Relaxed point defects in TiW2B4 (Immm)

Each is one defect in a periodic cell, named by the atoms that it adds and removes. Nearby atoms may have rearranged, and its site needn't be the most stable one. Unless it was free, the lattice is the bulk crystal's, which may come from another functional.

One interstitial O atom (B16OTi4W8), relaxed in r2SCAN with the lattice free:
29
Lattice="-0.0003 6.2153 -0.001 5.9813 -3.1079 0.0054 13.4522 -1.554 -7.4954" pbc="T T T"
Ti 16.428 -1.555 -7.489
Ti 16.443 1.549 -7.491
B 17.937 -3.106 -6.667
B 14.944 -0.002 -6.597
B 11.955 3.102 -6.592
B 14.955 3.103 -6.6
B 10.456 -0.005 -5.685
B 13.459 -0.003 -5.689
B 10.441 3.104 -5.735
B 13.471 3.099 -5.741
W 11.958 -1.438 -4.918
W 11.962 1.428 -4.909
W 8.964 1.548 -4.822
W 8.959 4.658 -4.816
O 11.962 -3.108 -3.806
W 10.482 -0.006 -2.671
W 7.467 3.104 -2.687
W 10.415 -3.106 -2.575
W 7.532 -0.002 -2.586
B 8.971 1.553 -1.857
B 5.987 -1.593 -1.783
B 8.972 -1.556 -1.838
B 5.983 1.585 -1.771
B 4.478 -1.561 -0.912
B 7.485 -1.562 -0.903
B 4.478 1.553 -0.894
B 7.489 1.554 -0.904
Ti 5.99 -0.003 -0.006
Ti 5.99 3.103 -0.004
